Relaxed crystal structures

BaSn2Br6 (P-31m), relaxed in HSEsol:
{"group": "P-31m", "cell": {"a": 7.502, "c": 6.943}, "sites": [["Ba", "1a", 0, 0, 0], ["Sn", "2d", "1/3", "2/3", 0.5], ["Br", "6k", 0.3549, 0, 0.2563]]}

Rb2SnBr6 (Fm-3m), relaxed in HSEsol:
{"group": "Fm-3m", "cell": {"a": 10.639}, "sites": [["Sn", "4a", 0, 0, 0], ["Rb", "8c", 0.25, 0.25, 0.25], ["Br", "24e", 0.2437, 0, 0]]}

PdSe2Br6 (C2/m), relaxed in HSEsol:
{"group": "C2/m", "cell": {"a": 8.374, "b": 7.72, "c": 10.115, "beta": 104.52}, "sites": [["Pd", "2a", 0, 0, 0], ["Br", "4i", 0.2965, 0, 0.0492], ["Se", "4i", 0.9505, 0, 0.2198], ["Br", "8j", 0.1065, 0.2287, 0.3324]]}

PdSe2Br6 (P-1), relaxed in HSEsol:
{"group": "P-1", "cell": {"a": 4.673, "b": 6.731, "c": 9.896, "alpha": 85.23, "beta": 74.44, "gamma": 84.22}, "sites": [["Pd", "1a", 0, 0, 0], ["Br", "2i", 0.6866, 0.7292, 0.0176], ["Se", "2i", 0.1698, -0.0627, 0.2081], ["Br", "2i", 0.0294, 0.6279, 0.3101], ["Br", "2i", 0.7862, 0.1372, 0.3543]]}

Rb2PtBr6 (Fm-3m), relaxed in HSEsol:
{"group": "Fm-3m", "cell": {"a": 10.412}, "sites": [["Pt", "4a", 0, 0, 0], ["Rb", "8c", 0.25, 0.25, 0.25], ["Br", "24e", 0.2356, 0, 0]]}

K2PtBr6 (P21/c), relaxed in HSEsol:
{"group": "P2_1/n", "cell": {"a": 7.206, "b": 7.221, "c": 10.435, "beta": 90.51}, "sites": [["Pt", "2a", 0, 0, 0], ["K", "4e", 0.5124, -0.0387, 0.2491], ["Br", "4e", 0.0425, -0.0065, 0.2336], ["Br", "4e", 0.2028, 0.2721, -0.0155], ["Br", "4e", -0.2702, 0.2038, 0.0237]]}
